Relaxed point defects in Ru2SeS3 (P21)

Each is one defect in a periodic cell, named by the atoms that it adds and removes. Nearby atoms may have rearranged, and its site needn't be the most stable one. Unless it was free, the lattice is the bulk crystal's, which may come from another functional.

P in place of one S atom (PRu16S23Se8, charge -1), loosely relaxed in r2SCAN:
48
Lattice="-5.6466 5.7207 -5.7286 -5.6466 -5.7207 -5.7286 -5.794 5.7207 5.7182" pbc="T T T"
S -11.992 0.678 -7.862
S -7.84 -2.181 -7.829
S -13.555 3.536 -7.827
S -7.84 3.526 -7.836
Ru -8.441 0.044 -7.18
Ru -11.342 2.855 -7.223
Se -10.68 -0.631 -6.497
S -9.129 2.236 -6.534
Se -6.321 -3.502 -4.969
Se -12.049 2.232 -4.981
Se -6.325 2.225 -4.973
S -7.899 5.104 -4.95
S -7.871 -0.616 -4.919
S -13.621 5.136 -4.924
Ru -8.566 -2.813 -4.291
Ru -11.381 0.005 -4.258
Ru -8.571 2.901 -4.299
Ru -5.661 -0.004 -4.241
Ru -11.369 5.723 -4.248
Ru -5.661 5.714 -4.247
P -14.901 6.396 -3.651
S -9.183 6.389 -3.651
S -5.007 -2.184 -3.618
S -9.17 0.667 -3.642
S -10.738 3.541 -3.619
S -5.015 3.551 -3.616
S -12.072 0.678 -2.132
S -6.351 0.681 -2.124
S -7.91 3.537 -2.102
S -12.08 6.398 -2.135
Ru -8.526 0.049 -1.47
Ru -2.81 0.039 -1.457
Ru -11.42 2.856 -1.494
Ru -5.696 2.858 -1.491
Ru -8.521 5.773 -1.457
Ru -11.421 8.578 -1.498
Se -10.762 -0.631 -0.765
Se -5.047 -0.636 -0.762
S -9.205 2.245 -0.798
S -3.482 2.248 -0.801
Se -10.764 5.09 -0.768
S -9.207 7.971 -0.808
Se -6.403 2.224 0.752
S -7.944 5.129 0.775
Ru -8.644 2.895 1.422
Ru -8.647 8.615 1.43
S -5.094 3.545 2.107
S -9.243 6.406 2.07

P in place of one S atom (PRu16S23Se8, charge +1), loosely relaxed in r2SCAN:
48
Lattice="-5.6466 5.7207 -5.7286 -5.6466 -5.7207 -5.7286 -5.794 5.7207 5.7182" pbc="T T T"
Ru -11.268 -0.042 -9.895
S -7.845 -2.211 -7.826
S -12.004 0.683 -7.815
S -13.559 3.54 -7.828
S -7.835 3.522 -7.826
Ru -8.509 0.003 -7.213
Ru -11.349 2.865 -7.213
S -9.141 2.236 -6.547
Se -6.305 -3.508 -4.959
Se -12.041 2.231 -4.972
Se -6.314 2.228 -4.983
S -7.905 5.12 -4.988
S -7.849 -0.611 -4.945
S -13.602 5.131 -4.942
Ru -8.565 -2.81 -4.323
Ru -5.682 -0.006 -4.256
Ru -8.55 2.91 -4.298
Ru -11.378 0.003 -4.228
Ru -11.369 5.723 -4.249
P -14.86 6.475 -3.732
S -5.015 -2.178 -3.611
S -9.191 0.688 -3.647
S -10.732 3.548 -3.613
S -5.007 3.51 -3.593
S -9.173 6.397 -3.65
S -12.061 0.678 -2.106
S -6.352 0.685 -2.131
S -7.907 3.54 -2.094
S -12.096 6.386 -2.139
Ru -8.518 0.064 -1.48
Ru -5.707 2.849 -1.485
Ru -11.414 2.851 -1.492
Ru -8.525 5.779 -1.456
Ru -11.419 8.575 -1.5
Ru -2.797 0.036 -1.44
Se -5.055 -0.629 -0.769
S -3.486 2.24 -0.806
S -9.202 2.257 -0.823
Se -10.776 5.092 -0.781
S -9.204 7.976 -0.816
Se -10.75 -0.647 -0.746
Se -5.074 5.071 -0.734
Se -6.397 2.231 0.753
S -7.963 5.15 0.779
Ru -8.641 2.905 1.425
Ru -8.648 8.612 1.425
S -5.09 3.538 2.106
S -9.246 6.392 2.075

As in place of one Se atom (AsRu36S54Se17, charge -1), relaxed in r2SCAN:
108
Lattice="-5.7203 11.4414 -0.0052 0.1474 -5.7207 -11.4468 -11.5143 0 5.713" pbc="T T T"
Ru -2.773 -2.811 -10.01
Ru -5.594 0.001 -9.969
Ru -5.593 5.716 -9.966
S -3.385 -5.041 -9.366
S -3.385 0.68 -9.362
S -4.938 -2.17 -9.346
S -4.939 3.549 -9.345
S -6.285 -5.031 -7.838
S -7.836 -2.181 -7.815
S -2.106 -2.175 -7.804
S -6.283 0.689 -7.835
S -7.836 3.536 -7.812
S -6.286 6.396 -7.836
Ru -8.448 -5.673 -7.171
Ru -5.629 -2.861 -7.213
Ru -8.446 0.047 -7.169
Ru -2.739 0.046 -7.161
Ru -11.349 2.863 -7.218
Ru -5.626 2.858 -7.211
Ru -8.45 5.759 -7.17
S -9.14 -3.472 -6.537
S -3.415 -3.475 -6.537
Se -10.685 -0.633 -6.495
Se -4.966 -0.639 -6.492
S -9.14 2.246 -6.538
S -3.416 2.244 -6.534
Se -10.691 5.086 -6.495
Se -4.969 5.082 -6.493
Se -12.043 -3.493 -4.963
Se -6.33 -3.494 -4.965
Se -12.049 2.223 -4.97
Se -6.326 2.225 -4.964
Se -6.323 7.952 -4.973
S -13.593 -0.61 -4.927
S -7.875 -0.609 -4.919
S -2.14 -0.611 -4.923
S -13.597 5.11 -4.928
S -7.875 5.108 -4.923
Ru -8.569 -2.81 -4.29
Ru -2.847 -2.813 -4.289
Ru -11.385 0 -4.264
Ru -14.289 2.908 -4.298
Ru -8.569 2.909 -4.293
Ru -2.846 2.908 -4.289
Ru -11.388 5.724 -4.25
Ru -5.659 0.004 -4.246
Ru -5.666 5.725 -4.245
S -14.901 6.401 -3.651
S -10.735 -2.162 -3.612
S -5.011 -2.167 -3.623
S -9.185 0.677 -3.64
S -3.452 0.677 -3.645
S -10.734 3.552 -3.626
S -5.009 3.554 -3.622
S -9.179 6.403 -3.65
S -7.915 -2.169 -2.085
S -12.056 0.673 -2.096
S -6.338 0.696 -2.115
S -13.625 3.54 -2.096
S -7.909 3.539 -2.088
S -12.077 6.417 -2.116
S -6.354 6.415 -2.115
S -7.907 9.264 -2.091
Ru -11.421 -2.861 -1.498
Ru -11.418 2.877 -1.494
Ru -5.694 2.865 -1.49
Ru -14.242 5.768 -1.451
Ru -11.424 8.585 -1.495
Ru -5.702 8.585 -1.49
Ru -2.796 0.048 -1.432
Ru -8.517 0.053 -1.443
Ru -8.519 5.77 -1.446
As -10.751 -0.643 -0.763
Se -5.038 -0.632 -0.771
S -9.218 2.232 -0.817
S -3.49 2.249 -0.808
Se -10.76 5.087 -0.773
Se -5.041 5.089 -0.767
S -14.944 7.973 -0.822
S -9.213 7.969 -0.817
Se -12.117 2.218 0.746
S -7.954 -0.609 0.787
Se -6.403 2.224 0.756
S -13.67 5.108 0.793
S -7.951 5.107 0.799
Se -12.125 7.948 0.75
Se -6.402 7.945 0.757
S -7.948 10.828 0.802
Ru -8.645 2.906 1.431
Ru -14.365 8.631 1.423
Ru -8.644 8.627 1.431
Ru -11.463 0.002 1.477
Ru -5.74 0.002 1.477
Ru -11.462 5.724 1.473
S -9.264 0.676 2.069
S -10.81 3.549 2.097
S -14.974 6.404 2.069
S -9.255 6.399 2.075
S -16.529 9.284 2.087
S -10.809 9.273 2.095
S -12.151 0.696 3.621
S -13.7 3.541 3.629
S -12.15 6.413 3.605
S -13.704 9.263 3.624
Ru -11.496 2.865 4.236
Ru -14.315 5.77 4.273
S -15.007 7.971 4.901
Se -16.556 10.81 4.948

Tc in place of one Ru atom (Ru15S24Se8Tc, charge +2, atomic moments summing to 0.9 μB), loosely relaxed in r2SCAN:
48
Lattice="-5.6466 5.7207 -5.7286 -5.6466 -5.7207 -5.7286 -5.794 5.7207 5.7182" pbc="T T T"
S -7.837 -2.187 -7.81
S -11.993 0.687 -7.834
S -13.571 3.527 -7.807
S -7.837 3.539 -7.781
Ru -8.443 0.042 -7.152
Ru -11.352 2.861 -7.192
Se -10.689 -0.631 -6.484
S -9.137 2.25 -6.503
Se -6.333 -3.499 -4.976
Se -12.033 2.234 -4.952
Se -6.318 2.225 -4.964
S -7.885 -0.6 -4.924
S -13.599 5.11 -4.931
S -7.883 5.11 -4.926
Ru -8.561 2.904 -4.285
Ru -11.379 0 -4.235
Ru -5.661 0 -4.229
Ru -11.378 5.717 -4.233
Ru -5.673 5.721 -4.233
S -5.074 -2.181 -3.566
S -9.163 0.668 -3.624
S -10.729 3.543 -3.602
S -5.02 3.54 -3.603
S -14.907 6.344 -3.617
S -9.168 6.391 -3.63
S -12.066 0.685 -2.11
S -6.346 0.681 -2.109
S -7.894 3.54 -2.105
S -12.065 6.399 -2.114
Ru -11.421 2.868 -1.486
Ru -5.689 2.862 -1.489
Ru -11.416 8.576 -1.49
Ru -8.514 0.038 -1.424
Ru -2.803 0.05 -1.435
Ru -8.509 5.768 -1.437
Se -10.77 -0.634 -0.757
S -9.2 2.241 -0.822
S -3.473 2.254 -0.791
Se -10.762 5.091 -0.755
S -9.204 7.976 -0.795
Se -5.048 -0.625 -0.75
Se -6.347 2.223 0.742
S -7.918 5.162 0.766
Tc -8.65 2.932 1.443
Ru -2.924 2.904 1.437
Ru -8.645 8.626 1.441
S -5.081 3.546 2.132
S -9.255 6.417 2.11

Tc in place of one Ru atom (Ru35S54Se18Tc, charge -1), relaxed in r2SCAN:
108
Lattice="-5.7203 11.4414 -0.0052 0.1474 -5.7207 -11.4468 -11.5143 0 5.713" pbc="T T T"
Ru -2.782 -2.814 -10.014
Ru -5.594 0.003 -9.969
Ru -5.597 5.718 -9.966
S -3.387 -5.04 -9.368
S -3.387 0.68 -9.366
S -4.941 -2.168 -9.346
S -4.939 3.555 -9.345
S -6.283 -5.029 -7.834
S -7.832 -2.178 -7.825
S -2.115 -2.181 -7.81
S -6.282 0.693 -7.836
S -7.835 3.542 -7.814
S -6.28 6.414 -7.835
Ru -8.447 -5.677 -7.174
Ru -5.621 -2.861 -7.216
Ru -2.727 0.047 -7.163
Ru -8.444 0.053 -7.174
Ru -11.345 2.862 -7.217
Ru -5.628 2.863 -7.212
Ru -8.445 5.769 -7.169
S -9.144 -3.473 -6.524
S -3.419 -3.472 -6.533
Se -10.682 -0.64 -6.49
Se -4.968 -0.638 -6.49
S -9.137 2.247 -6.538
S -3.419 2.246 -6.532
Se -10.685 5.085 -6.495
Se -4.966 5.085 -6.489
Se -12.057 -3.494 -4.968
Se -6.336 -3.499 -4.967
Se -12.047 2.227 -4.971
Se -6.33 2.223 -4.965
Se -6.327 7.945 -4.965
S -13.596 -0.615 -4.926
S -7.878 -0.627 -4.927
S -2.154 -0.613 -4.917
S -13.596 5.101 -4.928
S -7.875 5.11 -4.924
Tc -8.575 -2.812 -4.296
Ru -2.843 -2.811 -4.285
Ru -14.289 2.906 -4.299
Ru -8.57 2.912 -4.292
Ru -2.851 2.908 -4.287
Ru -11.381 5.719 -4.25
Ru -11.393 0.006 -4.248
Ru -5.663 0.006 -4.245
Ru -5.666 5.722 -4.243
S -9.18 6.403 -3.65
S -10.722 -2.166 -3.628
S -5.005 -2.169 -3.624
S -9.179 0.69 -3.649
S -3.458 0.68 -3.643
S -10.733 3.553 -3.626
S -5.014 3.551 -3.622
S -14.901 6.417 -3.649
S -7.906 -2.179 -2.107
S -12.077 0.691 -2.117
S -6.356 0.691 -2.114
S -13.631 3.541 -2.096
S -7.911 3.542 -2.092
S -12.076 6.412 -2.118
S -6.355 6.412 -2.111
S -7.906 9.262 -2.089
Ru -11.43 -2.857 -1.491
Ru -11.423 2.861 -1.494
Ru -5.704 2.862 -1.488
Ru -11.418 8.582 -1.491
Ru -5.7 8.583 -1.488
Ru -2.8 0.047 -1.441
Ru -8.516 0.051 -1.439
Ru -14.241 5.762 -1.445
Ru -8.519 5.769 -1.446
Se -10.757 -0.636 -0.774
Se -5.041 -0.637 -0.768
S -9.215 2.248 -0.817
S -3.496 2.247 -0.812
Se -10.762 5.086 -0.773
Se -5.04 5.085 -0.767
S -14.935 7.967 -0.807
S -9.211 7.969 -0.816
S -7.95 -0.613 0.799
Se -12.123 2.226 0.753
Se -6.404 2.225 0.757
S -13.669 5.109 0.798
S -7.951 5.109 0.798
Se -12.123 7.946 0.751
Se -6.4 7.947 0.758
S -7.951 10.829 0.8
Ru -8.642 2.909 1.425
Ru -14.363 8.626 1.432
Ru -8.64 8.628 1.43
Ru -11.461 0.002 1.473
Ru -5.74 0.001 1.479
Ru -11.46 5.721 1.474
S -9.253 0.68 2.077
S -10.805 3.55 2.098
S -14.973 6.4 2.073
S -9.253 6.401 2.073
S -16.525 9.273 2.093
S -10.806 9.271 2.096
S -12.149 0.692 3.606
S -13.705 3.54 3.628
S -12.145 6.409 3.61
S -13.699 9.261 3.631
Ru -11.501 2.86 4.226
Ru -14.314 5.767 4.275
S -15.004 7.967 4.905
Se -16.554 10.808 4.949

Tc in place of one Ru atom (Ru35S54Se18Tc, atomic moments summing to 0.9 μB), relaxed in r2SCAN:
108
Lattice="-5.7203 11.4414 -0.0052 0.1474 -5.7207 -11.4468 -11.5143 0 5.713" pbc="T T T"
Ru -2.781 -2.815 -10.013
Ru -5.594 0.001 -9.97
Ru -5.6 5.718 -9.969
S -3.388 -5.042 -9.367
S -3.386 0.678 -9.367
S -4.941 -2.168 -9.349
S -4.941 3.548 -9.347
S -6.28 -5.032 -7.838
S -7.827 -2.179 -7.828
S -2.118 -2.182 -7.807
S -6.281 0.692 -7.837
S -7.835 3.541 -7.812
S -6.283 6.41 -7.833
Ru -8.445 -5.682 -7.172
Ru -5.624 -2.858 -7.22
Ru -2.726 0.047 -7.164
Ru -8.446 0.051 -7.174
Ru -11.348 2.861 -7.218
Ru -5.628 2.861 -7.213
Ru -8.446 5.769 -7.168
S -9.138 -3.487 -6.556
S -3.416 -3.471 -6.534
Se -10.687 -0.634 -6.498
Se -4.965 -0.634 -6.494
S -9.137 2.249 -6.539
S -3.417 2.248 -6.535
Se -10.686 5.084 -6.497
Se -4.967 5.084 -6.49
Se -12.061 -3.501 -4.971
Se -6.315 -3.495 -4.975
Se -12.047 2.225 -4.971
Se -6.326 2.229 -4.965
Se -6.327 7.945 -4.961
S -13.598 -0.613 -4.928
S -7.864 -0.597 -4.924
S -2.154 -0.611 -4.917
S -13.597 5.097 -4.932
S -7.875 5.113 -4.923
Tc -8.579 -2.806 -4.301
Ru -2.843 -2.81 -4.285
Ru -14.288 2.903 -4.299
Ru -8.569 2.913 -4.291
Ru -2.848 2.908 -4.288
Ru -11.385 5.719 -4.251
Ru -11.39 0.004 -4.25
Ru -5.658 0.006 -4.245
Ru -5.665 5.723 -4.244
S -14.908 6.386 -3.653
S -10.755 -2.169 -3.614
S -5.003 -2.164 -3.623
S -9.18 0.696 -3.643
S -3.456 0.682 -3.643
S -10.733 3.553 -3.627
S -5.012 3.552 -3.622
S -9.179 6.402 -3.649
S -7.91 -2.171 -2.078
S -12.076 0.692 -2.117
S -6.352 0.694 -2.112
S -13.629 3.539 -2.095
S -7.909 3.543 -2.091
S -12.074 6.41 -2.116
S -6.354 6.411 -2.111
S -7.907 9.262 -2.089
Ru -11.426 -2.86 -1.485
Ru -11.421 2.862 -1.495
Ru -5.701 2.863 -1.49
Ru -11.419 8.582 -1.493
Ru -5.701 8.581 -1.488
Ru -2.799 0.048 -1.441
Ru -8.521 0.055 -1.444
Ru -14.241 5.765 -1.446
Ru -8.519 5.769 -1.446
Se -10.761 -0.633 -0.772
Se -5.04 -0.635 -0.768
S -3.493 2.248 -0.811
S -9.213 2.25 -0.817
Se -10.76 5.085 -0.773
Se -5.04 5.086 -0.768
S -14.938 7.968 -0.806
S -9.212 7.97 -0.816
S -7.951 -0.612 0.802
Se -12.121 2.226 0.753
Se -6.402 2.225 0.755
S -13.67 5.109 0.795
S -7.95 5.109 0.798
Se -12.121 7.945 0.753
Se -6.402 7.945 0.758
S -7.952 10.827 0.801
Ru -8.64 2.909 1.426
Ru -14.363 8.626 1.431
Ru -8.642 8.628 1.431
Ru -11.46 0.002 1.473
Ru -5.741 0 1.477
Ru -11.46 5.722 1.473
S -9.252 0.678 2.072
S -10.806 3.551 2.095
S -14.973 6.399 2.072
S -9.253 6.4 2.073
S -16.526 9.272 2.093
S -10.807 9.271 2.096
S -12.149 0.691 3.606
S -13.704 3.54 3.628
S -12.149 6.412 3.605
S -13.701 9.258 3.629
Ru -11.499 2.862 4.227
Ru -14.313 5.767 4.273
S -15.006 7.966 4.904
Se -16.556 10.804 4.945

In in place of one Ru atom (InRu15S24Se8, charge +1), loosely relaxed in r2SCAN:
48
Lattice="-5.6466 5.7207 -5.7286 -5.6466 -5.7207 -5.7286 -5.794 5.7207 5.7182" pbc="T T T"
S -12.002 0.681 -7.853
S -7.839 -2.191 -7.817
S -13.571 3.522 -7.82
S -7.802 3.578 -7.659
Ru -8.442 0.012 -7.172
Ru -11.362 2.857 -7.213
Se -10.688 -0.633 -6.494
S -9.133 2.252 -6.525
Se -6.331 -3.506 -4.988
Se -12.033 2.238 -4.972
Se -6.321 2.228 -4.974
S -7.882 -0.606 -4.936
S -13.611 5.096 -4.944
S -7.896 5.122 -4.917
Ru -11.375 0.008 -4.253
Ru -5.688 0.005 -4.254
Ru -8.567 2.903 -4.299
Ru -5.684 5.703 -4.251
Ru -11.376 5.71 -4.25
S -9.165 0.656 -3.665
S -5.168 -2.139 -3.58
S -10.739 3.544 -3.629
S -5.026 3.529 -3.623
S -14.937 6.232 -3.614
S -9.181 6.387 -3.648
S -12.068 0.684 -2.129
S -6.348 0.682 -2.132
S -7.909 3.53 -2.113
S -12.069 6.398 -2.129
Ru -8.519 0.032 -1.47
Ru -11.422 2.86 -1.519
Ru -5.687 2.861 -1.504
Ru -8.526 5.797 -1.453
Ru -11.411 8.578 -1.481
Ru -2.802 0.059 -1.422
S -9.232 2.208 -0.977
Se -10.764 -0.637 -0.772
Se -5.049 -0.635 -0.761
S -3.479 2.262 -0.813
Se -10.768 5.094 -0.775
S -9.204 7.971 -0.816
Se -6.28 2.195 0.719
S -7.913 5.267 0.749
In -8.668 2.907 1.433
Ru -2.921 2.903 1.434
Ru -8.64 8.62 1.428
S -5.085 3.545 2.111
S -9.244 6.402 2.083

Rh in place of one Ru atom (RhRu35S54Se18, charge +1), relaxed in r2SCAN:
108
Lattice="-5.7203 11.4414 -0.0052 0.1474 -5.7207 -11.4468 -11.5143 0 5.713" pbc="T T T"
Ru -2.776 -2.819 -10.009
Ru -5.592 0.004 -9.969
Rh -5.594 5.722 -9.969
S -3.387 -5.038 -9.365
S -3.383 0.676 -9.367
S -4.943 -2.169 -9.348
S -4.928 3.527 -9.345
S -6.28 -5.031 -7.836
S -7.836 -2.182 -7.813
S -2.118 -2.178 -7.806
S -6.282 0.69 -7.835
S -7.835 3.54 -7.815
S -6.289 6.425 -7.816
Ru -8.447 -5.676 -7.163
Ru -5.629 -2.86 -7.214
Ru -8.446 0.047 -7.169
Ru -2.725 0.049 -7.165
Ru -11.347 2.861 -7.216
Ru -5.626 2.867 -7.219
Ru -8.444 5.769 -7.177
S -9.137 -3.474 -6.539
S -3.419 -3.47 -6.536
Se -10.687 -0.635 -6.498
Se -4.967 -0.635 -6.494
S -9.137 2.248 -6.54
S -3.414 2.25 -6.535
Se -10.688 5.086 -6.496
Se -4.964 5.084 -6.496
Se -12.057 -3.477 -4.974
Se -6.325 -3.494 -4.967
Se -12.045 2.224 -4.969
Se -6.327 2.226 -4.968
Se -6.328 7.948 -4.964
S -13.598 -0.61 -4.929
S -7.875 -0.61 -4.923
S -2.157 -0.612 -4.917
S -13.596 5.105 -4.931
S -7.879 5.107 -4.923
Ru -8.572 -2.817 -4.292
Ru -2.849 -2.813 -4.29
Ru -11.388 -0.003 -4.251
Ru -14.288 2.912 -4.301
Ru -8.568 2.906 -4.296
Ru -2.848 2.908 -4.289
Ru -11.387 5.723 -4.251
Ru -5.667 5.722 -4.25
Ru -5.666 0.002 -4.248
S -9.178 6.399 -3.65
S -10.729 -2.173 -3.624
S -5.015 -2.17 -3.624
S -9.179 0.677 -3.65
S -3.46 0.679 -3.647
S -10.733 3.55 -3.628
S -5.014 3.55 -3.626
S -14.87 6.407 -3.643
S -7.909 -2.181 -2.087
S -12.074 0.69 -2.116
S -6.355 0.691 -2.115
S -13.625 3.538 -2.095
S -7.909 3.54 -2.091
S -12.07 6.411 -2.116
S -6.353 6.409 -2.115
S -7.912 9.258 -2.093
Ru -11.422 -2.86 -1.498
Ru -11.42 2.862 -1.494
Ru -5.703 2.86 -1.491
Ru -14.242 5.767 -1.452
Ru -11.421 8.582 -1.495
Ru -5.703 8.582 -1.486
Ru -8.52 0.046 -1.447
Ru -2.797 0.047 -1.441
Ru -8.519 5.769 -1.446
Se -10.762 -0.633 -0.772
Se -5.046 -0.634 -0.771
S -9.21 2.249 -0.817
S -3.495 2.249 -0.813
Se -10.76 5.086 -0.773
Se -5.041 5.085 -0.77
S -14.93 7.971 -0.819
S -9.212 7.969 -0.819
S -7.951 -0.611 0.801
Se -12.121 2.226 0.755
Se -6.403 2.227 0.756
S -13.67 5.109 0.798
S -7.95 5.11 0.8
Se -12.121 7.947 0.753
Se -6.406 7.946 0.753
S -7.98 10.824 0.785
Ru -8.643 2.909 1.432
Ru -14.364 8.63 1.424
Ru -8.639 8.632 1.429
Ru -11.459 0.002 1.476
Ru -5.741 0.002 1.477
Ru -11.461 5.723 1.474
S -9.251 0.681 2.074
S -10.808 3.552 2.096
S -14.973 6.401 2.068
S -9.253 6.398 2.074
S -16.527 9.271 2.088
S -10.809 9.271 2.097
S -12.151 0.692 3.609
S -13.707 3.539 3.628
S -12.148 6.41 3.607
S -13.702 9.257 3.627
Ru -11.497 2.855 4.232
Ru -14.314 5.767 4.272
S -15.003 7.966 4.9
Se -16.55 10.798 4.926

Ga in place of one Ru atom (GaRu15S24Se8, charge +1), loosely relaxed in r2SCAN:
48
Lattice="-5.6466 5.7207 -5.7286 -5.6466 -5.7207 -5.7286 -5.794 5.7207 5.7182" pbc="T T T"
S -12 0.681 -7.851
S -7.841 -2.191 -7.821
S -13.566 3.528 -7.826
S -7.815 3.562 -7.721
Ru -8.441 0.024 -7.176
Ru -11.348 2.859 -7.223
Se -10.69 -0.634 -6.496
S -9.128 2.254 -6.536
Se -6.323 -3.5 -4.984
Se -12.036 2.236 -4.98
Se -6.322 2.224 -4.971
S -7.881 -0.607 -4.936
S -13.612 5.107 -4.941
S -7.891 5.118 -4.922
Ru -11.381 0.001 -4.255
Ru -5.672 -0.001 -4.255
Ru -14.287 2.904 -4.302
Ru -8.567 2.904 -4.299
Ru -11.388 5.713 -4.251
Ru -5.678 5.712 -4.249
S -9.171 0.664 -3.66
S -5.089 -2.158 -3.599
S -10.738 3.544 -3.629
S -5.025 3.53 -3.616
S -14.926 6.295 -3.629
S -9.181 6.388 -3.647
S -12.066 0.683 -2.131
S -6.346 0.679 -2.13
S -7.916 3.528 -2.1
S -12.07 6.399 -2.13
Ru -8.522 0.04 -1.459
Ru -11.422 2.861 -1.51
Ru -5.7 2.859 -1.494
Ru -11.414 8.577 -1.487
Ru -2.8 0.052 -1.436
Ru -8.527 5.786 -1.449
S -9.227 2.222 -0.912
Se -10.767 -0.636 -0.772
Se -5.047 -0.632 -0.764
S -3.484 2.256 -0.808
Se -10.767 5.092 -0.776
S -9.204 7.971 -0.814
Se -6.348 2.211 0.737
S -7.929 5.206 0.767
Ga -8.663 2.902 1.441
Ru -2.922 2.904 1.433
S -5.094 3.539 2.107
S -9.241 6.395 2.076

Bi in place of one Ru atom (BiRu15S24Se8, charge +3), loosely relaxed in r2SCAN:
48
Lattice="-5.6466 5.7207 -5.7286 -5.6466 -5.7207 -5.7286 -5.794 5.7207 5.7182" pbc="T T T"
S -7.84 -2.194 -7.818
S -12.001 0.682 -7.849
S -13.589 3.515 -7.81
S -7.778 3.605 -7.593
Ru -8.443 0.015 -7.175
Ru -11.353 2.86 -7.216
Se -10.689 -0.633 -6.499
S -9.137 2.239 -6.508
Se -6.344 -3.521 -5.004
Se -12.028 2.248 -4.968
Se -6.323 2.225 -4.97
S -7.889 -0.604 -4.939
S -13.607 5.086 -4.945
S -7.906 5.126 -4.909
Ru -11.37 0.001 -4.254
Ru -5.676 -0.001 -4.253
Ru -8.565 2.902 -4.301
Ru -11.387 5.708 -4.244
Ru -5.693 5.707 -4.247
S -9.155 0.653 -3.675
S -10.732 3.546 -3.636
S -5.031 3.519 -3.626
S -14.966 6.164 -3.59
S -9.177 6.385 -3.645
S -5.273 -2.106 -3.543
S -12.064 0.683 -2.13
S -6.346 0.68 -2.128
S -7.903 3.543 -2.127
S -12.072 6.393 -2.123
Ru -8.518 0.028 -1.467
Ru -11.423 2.86 -1.523
Ru -5.695 2.864 -1.506
Ru -11.411 8.576 -1.484
Ru -2.803 0.061 -1.428
Ru -8.523 5.798 -1.447
S -9.252 2.178 -1.053
Se -10.767 -0.635 -0.77
Se -5.047 -0.631 -0.76
S -3.466 2.269 -0.82
Se -10.765 5.094 -0.779
S -9.205 7.976 -0.809
Se -6.188 2.167 0.693
S -7.876 5.335 0.724
Bi -8.669 2.908 1.427
Ru -2.924 2.901 1.434
Ru -8.641 8.621 1.43
S -5.073 3.559 2.123
S -9.245 6.41 2.083

Bi in place of one Ru atom (BiRu15S24Se8, charge +1), loosely relaxed in r2SCAN:
48
Lattice="-5.6466 5.7207 -5.7286 -5.6466 -5.7207 -5.7286 -5.794 5.7207 5.7182" pbc="T T T"
S -7.832 -2.193 -7.812
S -12.002 0.682 -7.847
S -13.589 3.503 -7.81
S -7.785 3.604 -7.595
Ru -8.445 0 -7.171
Ru -11.389 2.849 -7.175
Se -10.682 -0.639 -6.494
S -9.166 2.233 -6.508
Se -6.333 -3.506 -4.982
Se -6.321 2.232 -4.985
S -13.605 5.084 -4.951
S -7.884 -0.607 -4.938
Se -12.029 2.243 -4.945
S -7.901 5.13 -4.916
Ru -11.353 0.023 -4.25
Ru -5.709 0.017 -4.25
Ru -8.562 2.904 -4.309
Ru -11.365 5.704 -4.253
Ru -5.688 5.695 -4.244
S -9.151 0.648 -3.673
S -9.181 6.387 -3.651
S -10.731 3.546 -3.619
S -5.023 3.526 -3.637
S -14.956 6.157 -3.591
S -5.302 -2.099 -3.512
S -12.062 0.687 -2.124
S -6.349 0.685 -2.133
S -7.879 3.545 -2.144
S -12.069 6.397 -2.133
Ru -8.516 0.01 -1.484
Ru -11.415 2.857 -1.518
Ru -5.668 2.86 -1.526
Ru -8.518 5.804 -1.456
Ru -11.413 8.584 -1.481
Ru -2.796 0.067 -1.414
S -9.224 2.173 -1.085
Se -10.762 -0.638 -0.771
Se -5.045 -0.638 -0.755
S -3.47 2.267 -0.816
Se -10.762 5.09 -0.766
S -9.211 7.967 -0.811
Se -6.216 2.174 0.681
S -7.859 5.355 0.72
Bi -8.713 2.931 1.415
Ru -2.927 2.898 1.432
Ru -8.64 8.616 1.434
S -5.085 3.549 2.109
S -9.243 6.407 2.085

Bi in place of one Ru atom (BiRu15S24Se8, charge +2, atomic moments summing to 0.9 μB), loosely relaxed in r2SCAN:
48
Lattice="-5.6466 5.7207 -5.7286 -5.6466 -5.7207 -5.7286 -5.794 5.7207 5.7182" pbc="T T T"
S -7.837 -2.194 -7.816
S -12.004 0.679 -7.849
S -13.588 3.509 -7.809
S -7.781 3.604 -7.59
Ru -8.444 0.006 -7.17
Ru -11.37 2.852 -7.199
Se -10.687 -0.635 -6.494
S -9.148 2.236 -6.509
Se -6.341 -3.516 -4.993
Se -12.029 2.246 -4.958
Se -6.323 2.227 -4.976
S -13.605 5.089 -4.951
S -7.883 -0.606 -4.936
S -7.902 5.13 -4.912
Ru -11.363 0.013 -4.25
Ru -5.686 0.008 -4.25
Ru -8.566 2.906 -4.305
Ru -11.374 5.707 -4.249
Ru -5.689 5.701 -4.247
S -9.153 0.652 -3.677
S -10.735 3.546 -3.627
S -5.029 3.522 -3.632
S -14.958 6.156 -3.59
S -9.179 6.387 -3.648
S -5.289 -2.104 -3.53
S -12.064 0.685 -2.126
S -6.347 0.683 -2.13
S -7.891 3.542 -2.135
S -12.072 6.395 -2.129
Ru -8.518 0.019 -1.48
Ru -11.421 2.859 -1.519
Ru -5.681 2.863 -1.516
Ru -8.523 5.799 -1.452
Ru -11.41 8.578 -1.48
Ru -2.802 0.064 -1.421
S -9.239 2.176 -1.069
Se -10.764 -0.637 -0.771
Se -5.047 -0.636 -0.759
S -3.468 2.268 -0.818
Se -10.765 5.092 -0.774
S -9.207 7.969 -0.811
Se -6.201 2.173 0.688
S -7.869 5.344 0.722
Bi -8.688 2.917 1.423
Ru -2.927 2.902 1.434
Ru -8.642 8.624 1.428
S -5.08 3.556 2.119
S -9.24 6.412 2.084
